Relaxed point defects in Ge2Si17 (R3)

Each is one defect in a periodic cell, named by the atoms that it adds and removes. Nearby atoms may have rearranged, and its site needn't be the most stable one. Unless it was free, the lattice is the bulk crystal's, which may come from another functional.

One Si vacancy (Ge8Si67, charge -3, atomic moments summing to 0.4 μB), loosely relaxed in r2SCAN:
75
Lattice="-8.4219 -4.8624 6.309 0 9.7248 6.309 -8.4219 4.8624 -6.309" pbc="T T T"
Si -8.426 4.861 -4.005
Si -7.513 2.85 -3.182
Si -10.613 5.146 -3.189
Si -7.102 6.664 -3.203
Si -11.072 1.297 -0.784
Ge -7.503 2.826 -0.767
Ge -10.643 5.136 -0.772
Ge -7.067 6.685 -0.778
Si -10.175 8.972 -0.778
Si -3.914 4.434 -0.707
Si -8.881 10.816 -0.063
Si -13.279 1.56 0.026
Si -3.092 2.336 0.027
Si -9.753 3.06 0.047
Si -9.307 6.955 0.043
Si -6.608 0.748 0.051
Si -6.133 4.632 0.051
Si -12.882 5.409 0.058
Si -5.716 8.505 0.053
Si -3.507 -1.508 2.315
Si -8.852 10.802 2.326
Si -10.179 -0.748 2.399
Si -6.631 0.803 2.418
Si -13.283 1.567 2.394
Si -3.076 2.356 2.394
Si -9.755 3.057 2.403
Si -16.385 3.882 2.401
Si -6.13 4.65 2.403
Si -12.845 5.392 2.424
Si -9.309 6.969 2.397
Si -5.748 8.479 2.419
Si -12.391 9.248 2.382
Si -5.288 12.315 2.407
Si -2.472 6.425 2.67
Si -5.7 -1.227 3.179
Si -12.382 -0.464 3.212
Si -8.853 1.035 3.215
Si -5.291 2.591 3.204
Si -11.951 3.345 3.211
Si -1.77 4.183 3.171
Ge -8.393 4.888 3.189
Si -15.053 5.683 3.185
Si -4.799 6.44 3.188
Si -11.513 7.2 3.191
Si -7.972 8.759 3.162
Si -4.391 10.269 3.173
Si -11.052 11.044 3.153
Si -1.397 7.8 5.01
Si -9.313 -2.772 5.518
Si -4.889 6.428 5.544
Si -7.974 8.725 5.539
Si -14.585 9.491 5.515
Si -4.41 10.247 5.537
Si -5.752 -1.252 5.551
Si -8.853 1.076 5.595
Si -5.342 2.598 5.582
Si -11.924 3.359 5.588
Si -8.428 4.867 5.598
Si -15.053 5.657 5.55
Si -11.497 7.168 5.563
Si -3.461 8.181 6.23
Si -7.975 -0.996 6.339
Si -3.969 4.382 6.325
Si -7.096 6.671 6.318
Si -13.711 7.457 6.342
Si -10.187 8.984 6.335
Si -7.533 2.851 6.442
Si -10.618 5.146 6.416
Si -11.017 1.369 6.521
Ge -7.085 6.684 8.726
Ge -7.84 2.875 8.903
Ge -10.512 4.802 8.864
Si -6.174 4.575 9.472
Si -9.369 6.898 9.472
Ge -8.489 4.766 12.467

One interstitial Ge atom (Ge9Si68, charge +2), relaxed in r2SCAN:
77
Lattice="-8.4219 -4.8624 6.309 0 9.7248 6.309 -8.4219 4.8624 -6.309" pbc="T T T"
Si -8.422 4.865 -3.936
Si -7.533 2.818 -3.224
Si -10.636 5.113 -3.22
Si -7.093 6.655 -3.213
Si -11.149 1.18 -0.828
Ge -7.491 2.733 -0.832
Si -3.876 4.343 -0.823
Ge -10.736 5.121 -0.826
Ge -7.035 6.733 -0.822
Si -10.247 9.051 -0.819
Si -13.308 1.534 0.014
Si -3.096 2.29 0.017
Si -9.837 2.946 -0.015
Si -6.057 4.601 -0.012
Si -9.364 7.037 -0.01
Si -8.864 10.761 0.011
Si -6.619 0.693 0.06
Si -12.941 5.385 0.062
Si -5.708 8.515 0.058
Ge -8.425 4.85 0.794
Si -3.553 -1.54 2.373
Si -10.2 -0.767 2.364
Si -6.646 0.768 2.405
Si -13.297 1.53 2.368
Si -3.102 2.308 2.37
Si -9.805 2.996 2.409
Si -16.405 3.846 2.374
Si -6.126 4.608 2.416
Si -12.862 5.371 2.407
Si -2.66 6.139 2.368
Si -9.35 6.985 2.416
Si -5.765 8.457 2.405
Si -12.415 9.216 2.361
Si -8.875 10.746 2.364
Si -5.315 12.285 2.371
Si -12.406 -0.51 3.136
Si -1.775 4.096 3.141
Si -11.084 10.999 3.134
Si -5.727 -1.239 3.212
Si -8.856 0.99 3.18
Si -5.303 2.538 3.18
Si -11.999 3.321 3.177
Si -15.058 5.586 3.209
Si -4.851 6.43 3.183
Si -11.561 7.177 3.181
Si -7.968 8.731 3.179
Si -4.484 10.253 3.212
Ge -8.425 4.865 3.345
Si -9.322 -2.776 5.531
Si -8.857 1.033 5.538
Si -5.331 2.572 5.535
Si -11.955 3.324 5.536
Si -4.889 6.405 5.537
Si -11.523 7.153 5.535
Si -1.36 7.913 5.534
Si -7.986 8.692 5.535
Si -14.594 9.459 5.532
Si -5.78 -1.281 5.559
Si -15.071 5.645 5.554
Si -4.43 10.227 5.558
Si -8.424 4.867 5.727
Si -7.989 -1.01 6.327
Si -11.056 1.295 6.323
Si -7.523 2.8 6.331
Si -4.017 4.361 6.316
Si -10.663 5.12 6.333
Si -7.077 6.676 6.334
Si -13.726 7.424 6.323
Si -3.553 8.179 6.325
Si -10.193 8.929 6.318
Ge -7.524 2.793 8.724
Ge -10.672 5.12 8.725
Ge -7.079 6.683 8.728
Si -9.773 3.042 9.501
Si -6.171 4.609 9.5
Si -9.327 6.944 9.499
Ge -8.424 4.871 12.599

One interstitial Ge atom (Ge9Si68, charge -2), loosely relaxed in r2SCAN:
77
Lattice="-8.4219 -4.8624 6.309 0 9.7248 6.309 -8.4219 4.8624 -6.309" pbc="T T T"
Si -8.413 4.869 -3.642
Si -7.505 2.804 -3.104
Si -7.075 6.689 -3.106
Si -10.672 5.132 -3.013
Si -11.075 1.301 -0.774
Si -4.042 4.378 -0.784
Si -10.204 9.004 -0.785
Ge -7.518 2.793 -0.71
Ge -7.11 6.711 -0.709
Ge -10.725 5.14 -0.635
Si -3.146 2.349 0.035
Si -6.629 0.714 0.084
Si -13.256 1.574 0.057
Si -9.772 3.051 0.068
Si -6.194 4.64 0.057
Si -12.958 5.391 0.118
Si -9.36 6.978 0.071
Si -5.744 8.505 0.087
Si -8.862 10.764 0.054
Ge -1.269 0.173 0.738
Si -10.24 -0.728 2.344
Si -2.682 6.133 2.349
Si -12.337 9.223 2.311
Si -3.545 -1.514 2.419
Si -6.65 0.771 2.434
Si -13.299 1.554 2.41
Si -3.099 2.296 2.411
Si -9.781 3.042 2.411
Si -16.419 3.837 2.4
Si -6.173 4.615 2.402
Si -9.331 6.959 2.415
Si -5.774 8.465 2.436
Si -8.868 10.779 2.413
Si -5.307 12.295 2.411
Si -12.885 5.379 2.457
Si -5.737 -1.251 3.221
Si -12.429 -0.491 3.172
Si -8.878 1.009 3.185
Si -5.311 2.565 3.191
Si -11.98 3.326 3.203
Si -1.784 4.105 3.17
Ge -8.42 4.872 3.182
Si -15.076 5.591 3.237
Si -4.875 6.407 3.182
Si -11.536 7.18 3.188
Si -7.992 8.73 3.206
Si -4.478 10.251 3.231
Si -11.08 11.024 3.177
Si -9.367 -2.744 5.521
Si -8.883 1.001 5.544
Si -5.336 2.566 5.549
Si -4.93 6.403 5.538
Si -1.384 7.879 5.542
Si -14.383 9.445 5.504
Si -5.788 -1.282 5.576
Si -11.98 3.335 5.561
Si -8.441 4.845 5.58
Si -15.079 5.659 5.586
Si -11.497 7.158 5.553
Si -7.999 8.705 5.564
Si -4.434 10.239 5.585
Si -11.106 1.266 6.309
Si -7.548 2.794 6.299
Si -3.989 4.368 6.282
Si -10.636 5.108 6.318
Si -7.128 6.642 6.302
Si -10.212 8.982 6.317
Si -7.99 -1.04 6.354
Si -13.689 7.402 6.362
Si -3.581 8.173 6.357
Ge -7.501 2.812 8.707
Ge -10.67 5.122 8.714
Ge -7.078 6.666 8.711
Si -9.766 3.033 9.498
Si -6.062 4.602 9.453
Si -9.349 6.977 9.482
Ge -8.183 4.844 11.235

One interstitial Ge atom (Ge9Si68, charge -4), loosely relaxed in r2SCAN:
77
Lattice="-8.4219 -4.8624 6.309 0 9.7248 6.309 -8.4219 4.8624 -6.309" pbc="T T T"
Si -8.434 4.856 -3.89
Si -7.583 2.806 -3.175
Si -10.618 5.107 -3.163
Si -7.112 6.629 -3.104
Ge -9.071 1.514 -1.725
Si -3.894 4.372 -0.763
Ge -10.647 5.115 -0.774
Si -10.226 8.919 -0.847
Ge -7.074 6.7 -0.721
Si -11.347 1.193 -0.646
Ge -7.26 3.019 -0.624
Si -8.85 10.674 -0.187
Si -3.104 2.285 0.012
Si -9.787 3.027 -0.004
Si -12.886 5.36 0.04
Si -9.322 6.937 0.049
Si -5.709 8.495 0.037
Ge -8.467 14.526 0.017
Si -6.597 0.777 0.06
Si -13.462 1.505 0.101
Si -5.973 4.772 0.168
Si -8.829 10.703 2.092
Si -3.528 -1.532 2.4
Si -10.232 -0.787 2.402
Si -6.636 0.767 2.408
Si -13.343 1.521 2.445
Si -3.092 2.279 2.355
Si -9.758 3 2.363
Si -16.396 3.81 2.373
Si -12.832 5.343 2.381
Si -2.635 6.125 2.372
Si -9.329 6.94 2.385
Si -5.747 8.436 2.394
Si -12.38 9.201 2.386
Si -5.358 12.264 2.408
Si -6.107 4.645 2.47
Si -1.78 4.049 3.121
Ge -8.399 4.849 3.148
Si -7.974 8.719 3.105
Si -5.729 -1.265 3.208
Si -12.445 -0.533 3.199
Si -8.858 0.981 3.164
Si -5.278 2.554 3.179
Si -11.964 3.286 3.16
Si -15.015 5.55 3.155
Si -4.811 6.429 3.235
Si -11.525 7.153 3.183
Si -4.48 10.227 3.204
Si -11.061 11.022 3.174
Si -9.328 -2.812 5.546
Si -8.832 1.031 5.535
Si -5.289 2.563 5.541
Si -11.95 3.303 5.521
Si -15.037 5.627 5.496
Si -1.372 7.868 5.502
Si -8.055 8.826 5.494
Si -14.657 9.423 5.538
Si -4.418 10.208 5.549
Si -5.8 -1.289 5.571
Si -8.398 4.878 5.557
Si -4.883 6.405 5.575
Si -11.553 7.13 5.55
Si -7.995 -1.025 6.329
Si -11.008 1.285 6.325
Si -7.501 2.819 6.287
Si -3.961 4.356 6.321
Si -10.628 5.092 6.285
Si -7.103 6.706 6.272
Si -13.758 7.395 6.35
Si -3.542 8.16 6.348
Si -10.275 8.932 6.356
Ge -7.506 2.781 8.699
Ge -10.667 5.108 8.691
Ge -7.087 6.659 8.688
Si -9.759 3.033 9.486
Si -6.155 4.6 9.509
Si -9.322 6.922 9.514

One interstitial Ge atom (Ge9Si68, charge +1, atomic moments summing to 0.3 μB), relaxed in r2SCAN:
77
Lattice="-8.4219 -4.8624 6.309 0 9.7248 6.309 -8.4219 4.8624 -6.309" pbc="T T T"
Si -8.421 4.87 -3.933
Si -7.534 2.821 -3.217
Si -10.637 5.113 -3.226
Si -7.084 6.659 -3.212
Si -11.145 1.181 -0.848
Ge -7.503 2.738 -0.822
Si -3.878 4.349 -0.832
Ge -10.728 5.111 -0.829
Ge -7.029 6.729 -0.817
Si -10.243 9.041 -0.815
Si -13.297 1.538 0.01
Si -3.102 2.293 0.014
Si -9.855 2.935 0.003
Si -6.055 4.595 -0.013
Si -9.353 7.023 -0.006
Si -8.862 10.759 0.007
Si -6.625 0.696 0.062
Si -12.936 5.388 0.059
Si -5.701 8.521 0.058
Ge -8.428 4.825 0.806
Si -12.417 9.206 2.349
Si -3.553 -1.543 2.37
Si -10.196 -0.758 2.353
Si -6.648 0.774 2.405
Si -13.289 1.535 2.361
Si -3.107 2.309 2.363
Si -9.809 3 2.405
Si -16.407 3.844 2.373
Si -6.14 4.605 2.412
Si -12.86 5.371 2.407
Si -2.665 6.141 2.364
Si -9.347 6.974 2.417
Si -5.767 8.451 2.401
Si -8.87 10.743 2.36
Si -5.318 12.289 2.376
Si -12.399 -0.504 3.131
Si -1.778 4.097 3.143
Si -11.084 10.989 3.115
Si -5.724 -1.231 3.218
Si -8.857 0.998 3.181
Si -5.304 2.544 3.176
Si -11.995 3.324 3.183
Si -15.055 5.582 3.209
Si -4.86 6.421 3.179
Si -11.557 7.174 3.183
Si -7.969 8.721 3.179
Si -4.489 10.25 3.212
Ge -8.425 4.866 3.37
Si -9.326 -2.776 5.533
Si -8.853 1.036 5.54
Si -5.338 2.571 5.534
Si -11.954 3.332 5.541
Si -4.896 6.396 5.531
Si -11.523 7.155 5.535
Si -1.362 7.913 5.535
Si -7.989 8.691 5.532
Si -14.59 9.464 5.531
Si -5.777 -1.277 5.558
Si -15.066 5.647 5.552
Si -4.435 10.225 5.559
Si -8.418 4.877 5.741
Si -7.987 -1.01 6.325
Si -11.05 1.299 6.317
Si -7.526 2.805 6.339
Si -4.018 4.355 6.311
Si -10.66 5.123 6.337
Si -7.074 6.681 6.343
Si -13.726 7.426 6.327
Si -3.558 8.172 6.322
Si -10.19 8.933 6.311
Ge -7.528 2.791 8.728
Ge -10.677 5.125 8.728
Ge -7.078 6.692 8.738
Si -9.778 3.043 9.502
Si -6.169 4.609 9.497
Si -9.329 6.952 9.503
Ge -8.422 4.872 12.599

One interstitial Ge atom (Ge9Si68, charge -1, atomic moments summing to 0.3 μB), loosely relaxed in r2SCAN:
77
Lattice="-8.4219 -4.8624 6.309 0 9.7248 6.309 -8.4219 4.8624 -6.309" pbc="T T T"
Si -8.422 4.88 -3.663
Si -7.515 2.812 -3.114
Si -7.075 6.691 -3.108
Si -10.67 5.132 -3.001
Si -11.077 1.296 -0.769
Si -4.025 4.37 -0.775
Si -10.199 8.991 -0.785
Ge -7.524 2.799 -0.72
Ge -7.103 6.705 -0.712
Ge -10.717 5.136 -0.628
Si -6.638 0.722 0.08
Si -13.261 1.574 0.058
Si -3.145 2.331 0.052
Si -9.77 3.047 0.073
Si -6.19 4.633 0.056
Si -12.953 5.397 0.119
Si -9.347 6.971 0.076
Si -5.741 8.502 0.084
Si -8.863 10.752 0.057
Ge -1.299 0.17 0.702
Si -12.331 9.222 2.316
Si -3.545 -1.514 2.425
Si -10.225 -0.739 2.359
Si -6.648 0.777 2.431
Si -13.301 1.548 2.41
Si -3.103 2.297 2.424
Si -9.776 3.039 2.416
Si -16.412 3.842 2.406
Si -6.171 4.615 2.402
Si -2.678 6.126 2.35
Si -9.324 6.96 2.417
Si -5.775 8.46 2.432
Si -8.866 10.776 2.414
Si -5.317 12.298 2.406
Si -12.88 5.377 2.457
Si -5.735 -1.243 3.224
Si -12.423 -0.498 3.178
Si -8.873 1.009 3.188
Si -5.311 2.569 3.201
Si -11.977 3.325 3.204
Si -1.78 4.102 3.172
Ge -8.422 4.872 3.181
Si -15.071 5.595 3.239
Si -4.867 6.408 3.18
Si -11.529 7.179 3.187
Si -7.989 8.732 3.208
Si -4.486 10.252 3.225
Si -11.075 11.025 3.18
Si -9.373 -2.702 5.517
Si -8.878 1.011 5.546
Si -4.924 6.395 5.535
Si -11.511 7.164 5.549
Si -1.42 7.841 5.524
Si -14.403 9.456 5.504
Si -5.778 -1.274 5.58
Si -5.333 2.57 5.555
Si -11.978 3.333 5.561
Si -8.439 4.851 5.58
Si -15.079 5.655 5.587
Si -7.997 8.705 5.565
Si -4.443 10.235 5.578
Si -11.099 1.269 6.311
Si -7.542 2.806 6.304
Si -3.983 4.366 6.286
Si -10.644 5.116 6.311
Si -7.118 6.646 6.303
Si -10.21 8.976 6.323
Si -7.977 -1.02 6.362
Si -13.703 7.407 6.36
Si -3.596 8.173 6.362
Ge -7.501 2.811 8.707
Ge -10.675 5.124 8.709
Ge -7.065 6.67 8.703
Si -9.768 3.036 9.483
Si -6.058 4.605 9.45
Si -9.33 6.96 9.48
Ge -8.23 4.838 11.221

One interstitial Si atom (Ge8Si69, charge -2), loosely relaxed in r2SCAN:
77
Lattice="-8.4219 -4.8624 6.309 0 9.7248 6.309 -8.4219 4.8624 -6.309" pbc="T T T"
Si -8.423 4.871 -3.72
Si -7.507 2.813 -3.123
Si -10.662 5.134 -3.057
Si -7.08 6.684 -3.12
Si -11.069 1.299 -0.773
Si -4.045 4.38 -0.78
Si -10.205 9.012 -0.786
Ge -7.519 2.803 -0.724
Ge -10.719 5.139 -0.666
Ge -7.119 6.708 -0.721
Si -3.155 2.349 0.038
Si -6.634 0.72 0.076
Si -13.247 1.574 0.059
Si -9.768 3.055 0.061
Si -6.198 4.644 0.055
Si -12.95 5.389 0.109
Si -9.364 6.979 0.065
Si -5.747 8.5 0.079
Si -8.861 10.773 0.057
Si -1.247 0.162 0.697
Si -12.336 9.222 2.316
Si -3.547 -1.513 2.417
Si -10.234 -0.742 2.358
Si -6.653 0.776 2.428
Si -13.298 1.554 2.41
Si -3.104 2.299 2.406
Si -9.778 3.039 2.407
Si -16.415 3.842 2.403
Si -6.174 4.615 2.402
Si -2.678 6.138 2.358
Si -9.329 6.956 2.41
Si -5.776 8.46 2.431
Si -8.863 10.774 2.414
Si -5.303 12.29 2.413
Si -12.879 5.377 2.451
Si -5.738 -1.247 3.22
Si -12.428 -0.492 3.176
Si -8.88 1.006 3.186
Si -5.312 2.567 3.193
Si -11.977 3.326 3.203
Si -1.784 4.105 3.169
Ge -8.422 4.87 3.184
Si -15.069 5.593 3.238
Si -4.874 6.406 3.185
Si -11.531 7.178 3.187
Si -7.992 8.726 3.207
Si -4.478 10.245 3.23
Si -11.076 11.025 3.176
Si -8.886 0.997 5.547
Si -4.934 6.402 5.543
Si -14.359 9.436 5.509
Si -9.379 -2.77 5.565
Si -5.789 -1.285 5.576
Si -5.336 2.566 5.551
Si -11.977 3.336 5.562
Si -8.438 4.84 5.582
Si -15.078 5.662 5.587
Si -11.488 7.154 5.553
Si -1.383 7.905 5.575
Si -7.999 8.701 5.566
Si -4.438 10.238 5.585
Si -11.107 1.268 6.315
Si -7.547 2.79 6.306
Si -3.99 4.368 6.285
Si -10.632 5.106 6.324
Si -7.13 6.639 6.313
Si -10.208 8.979 6.326
Si -7.993 -1.047 6.36
Si -13.676 7.393 6.367
Si -3.584 8.177 6.36
Ge -7.504 2.811 8.715
Ge -10.666 5.119 8.72
Ge -7.08 6.665 8.723
Si -9.764 3.038 9.523
Si -6.061 4.6 9.457
Si -9.346 6.962 9.516
Ge -8.161 4.844 11.259

One interstitial Si atom (Ge8Si69, charge -4), loosely relaxed in r2SCAN:
77
Lattice="-8.4219 -4.8624 6.309 0 9.7248 6.309 -8.4219 4.8624 -6.309" pbc="T T T"
Si -8.436 4.847 -3.888
Si -10.622 5.106 -3.166
Si -7.609 2.79 -3.145
Si -7.114 6.623 -3.108
Si -9.08 1.553 -1.754
Si -3.901 4.368 -0.769
Ge -10.645 5.112 -0.778
Si -10.228 8.92 -0.844
Si -11.318 1.187 -0.675
Ge -7.078 6.702 -0.726
Ge -7.291 3.001 -0.603
Si -8.856 10.676 -0.171
Si -3.105 2.284 0.009
Si -9.776 3.013 -0.027
Si -12.883 5.363 0.039
Si -9.325 6.934 0.05
Si -5.713 8.497 0.041
Ge -8.458 14.527 0.016
Si -6.601 0.774 0.062
Si -13.439 1.519 0.106
Si -5.985 4.768 0.164
Si -8.825 10.669 2.113
Si -9.763 2.993 2.343
Si -3.523 -1.536 2.403
Si -10.229 -0.786 2.399
Si -6.636 0.762 2.409
Si -13.341 1.52 2.448
Si -3.096 2.279 2.352
Si -16.396 3.808 2.375
Si -12.827 5.345 2.381
Si -2.637 6.121 2.372
Si -9.334 6.932 2.386
Si -5.746 8.429 2.398
Si -12.363 9.217 2.389
Si -5.379 12.262 2.419
Si -6.112 4.637 2.467
Si -1.782 4.046 3.121
Ge -8.406 4.837 3.142
Si -7.973 8.701 3.108
Si -5.721 -1.267 3.21
Si -12.447 -0.539 3.192
Si -8.861 0.98 3.162
Si -5.279 2.549 3.179
Si -11.962 3.284 3.159
Si -15.013 5.547 3.162
Si -4.811 6.421 3.234
Si -11.527 7.157 3.184
Si -4.487 10.225 3.206
Si -11.03 11.027 3.189
Si -9.324 -2.809 5.545
Si -8.833 1.037 5.532
Si -5.287 2.566 5.541
Si -11.956 3.305 5.52
Si -15.04 5.635 5.508
Si -11.555 7.133 5.549
Si -1.372 7.869 5.508
Si -8.057 8.854 5.478
Si -14.64 9.438 5.541
Si -5.796 -1.283 5.572
Si -8.401 4.884 5.555
Si -4.884 6.412 5.573
Si -4.423 10.21 5.551
Si -7.995 -1.02 6.329
Si -11.014 1.284 6.323
Si -7.499 2.822 6.29
Si -3.964 4.361 6.323
Si -10.631 5.093 6.289
Si -7.113 6.725 6.26
Si -10.263 8.934 6.348
Si -13.757 7.405 6.358
Si -3.541 8.164 6.353
Ge -7.5 2.783 8.704
Ge -10.671 5.106 8.695
Ge -7.084 6.663 8.679
Si -9.756 3.031 9.489
Si -6.141 4.604 9.51
Si -9.319 6.918 9.509

One interstitial Si atom (Ge8Si69, charge +1, atomic moments summing to 0.3 μB), loosely relaxed in r2SCAN:
77
Lattice="-8.4219 -4.8624 6.309 0 9.7248 6.309 -8.4219 4.8624 -6.309" pbc="T T T"
Si -8.408 4.873 -3.897
Si -7.526 2.825 -3.156
Si -10.613 5.132 -3.171
Si -7.079 6.651 -3.138
Si -11.075 1.282 -0.785
Ge -7.516 2.814 -0.757
Si -3.976 4.368 -0.777
Ge -10.658 5.135 -0.773
Si -10.209 8.984 -0.759
Ge -7.082 6.68 -0.744
Ge -16.824 -0.003 0.013
Si -6.616 0.734 0.029
Si -13.272 1.542 0.026
Si -3.124 2.327 0.031
Si -9.765 3.056 0.018
Si -6.159 4.619 0.044
Si -9.329 6.959 0.039
Si -5.729 8.493 0.048
Si -8.859 10.755 0.025
Si -12.889 5.41 0.053
Si -3.437 -1.551 2.326
Si -10.228 -0.75 2.35
Si -6.61 0.812 2.39
Si -13.306 1.551 2.382
Si -3.092 2.308 2.386
Si -9.804 3.126 2.354
Si -6.153 4.621 2.382
Si -12.862 5.378 2.402
Si -2.653 6.134 2.382
Si -9.332 6.976 2.381
Si -5.766 8.448 2.4
Si -12.393 9.223 2.382
Si -8.847 10.76 2.381
Si -5.317 12.298 2.395
Si -16.401 3.849 2.506
Si -8.886 1.096 3.141
Ge -8.407 4.9 3.148
Si -5.617 -1.232 3.17
Si -12.428 -0.494 3.175
Si -5.281 2.59 3.191
Si -11.993 3.329 3.172
Si -1.791 4.101 3.198
Si -15.039 5.616 3.233
Si -4.851 6.414 3.174
Si -11.532 7.176 3.174
Si -7.974 8.728 3.17
Si -4.483 10.248 3.202
Si -11.046 10.99 3.172
Si -7.935 -1.009 3.996
Si -5.311 2.583 5.542
Si -11.969 3.327 5.522
Si -8.423 4.868 5.544
Si -4.865 6.407 5.531
Si -11.523 7.167 5.53
Si -1.332 7.908 5.516
Si -7.975 8.714 5.528
Si -14.575 9.477 5.549
Si -4.414 10.237 5.548
Si -9.343 -2.787 5.569
Si -5.748 -1.265 5.582
Si -8.865 1.059 5.563
Si -15.06 5.661 5.583
Si -11.086 1.291 6.335
Si -7.51 2.84 6.305
Si -3.989 4.372 6.335
Si -10.635 5.114 6.262
Si -7.082 6.667 6.264
Si -3.523 8.189 6.294
Si -10.193 8.955 6.295
Si -13.713 7.437 6.351
Si -7.977 -1.004 6.466
Ge -7.517 2.809 8.699
Ge -10.698 5.057 8.652
Ge -7.052 6.64 8.666
Si -9.753 3.031 9.492
Si -6.145 4.593 9.523
Si -9.373 6.897 9.488

One interstitial Si atom (Ge8Si69, charge -1, atomic moments summing to 0.3 μB), loosely relaxed in r2SCAN:
77
Lattice="-8.4219 -4.8624 6.309 0 9.7248 6.309 -8.4219 4.8624 -6.309" pbc="T T T"
Si -8.427 4.879 -3.736
Si -7.518 2.817 -3.128
Si -7.08 6.684 -3.124
Si -10.66 5.132 -3.047
Si -11.069 1.291 -0.765
Si -4.025 4.371 -0.77
Si -10.201 9.001 -0.784
Ge -7.524 2.808 -0.73
Ge -10.711 5.138 -0.659
Ge -7.111 6.7 -0.726
Si -6.641 0.727 0.074
Si -13.252 1.578 0.059
Si -3.154 2.33 0.056
Si -9.768 3.053 0.065
Si -6.19 4.636 0.055
Si -12.945 5.394 0.108
Si -9.351 6.974 0.068
Si -5.745 8.495 0.077
Si -8.861 10.763 0.061
Si -1.268 0.16 0.669
Si -12.329 9.221 2.319
Si -3.545 -1.515 2.421
Si -10.219 -0.75 2.374
Si -6.652 0.779 2.428
Si -13.299 1.548 2.41
Si -3.105 2.299 2.42
Si -9.775 3.042 2.411
Si -16.408 3.846 2.409
Si -6.17 4.613 2.401
Si -12.873 5.375 2.45
Si -2.675 6.131 2.363
Si -9.325 6.957 2.411
Si -5.777 8.457 2.428
Si -8.863 10.77 2.416
Si -5.316 12.297 2.407
Si -5.735 -1.24 3.223
Si -12.421 -0.499 3.182
Si -8.876 1.011 3.189
Si -5.311 2.568 3.201
Si -11.974 3.325 3.204
Si -1.779 4.102 3.173
Ge -8.421 4.872 3.182
Si -15.064 5.596 3.239
Si -4.87 6.407 3.183
Si -11.527 7.178 3.187
Si -7.988 8.725 3.209
Si -4.488 10.25 3.223
Si -11.073 11.025 3.183
Si -8.882 1.006 5.549
Si -4.927 6.397 5.539
Si -11.504 7.159 5.55
Si -14.38 9.453 5.506
Si -9.383 -2.731 5.56
Si -5.781 -1.276 5.579
Si -5.334 2.569 5.556
Si -11.977 3.334 5.562
Si -8.439 4.847 5.581
Si -15.077 5.656 5.588
Si -1.421 7.87 5.558
Si -7.995 8.701 5.568
Si -4.446 10.235 5.577
Si -11.1 1.271 6.321
Si -7.543 2.801 6.309
Si -3.986 4.368 6.287
Si -10.64 5.112 6.319
Si -7.121 6.642 6.312
Si -10.206 8.969 6.334
Si -7.981 -1.028 6.368
Si -13.693 7.402 6.362
Si -3.599 8.179 6.366
Ge -7.503 2.809 8.714
Ge -10.673 5.121 8.718
Ge -7.067 6.669 8.714
Si -9.766 3.04 9.509
Si -6.057 4.602 9.452
Si -9.327 6.946 9.511
Ge -8.21 4.835 11.242
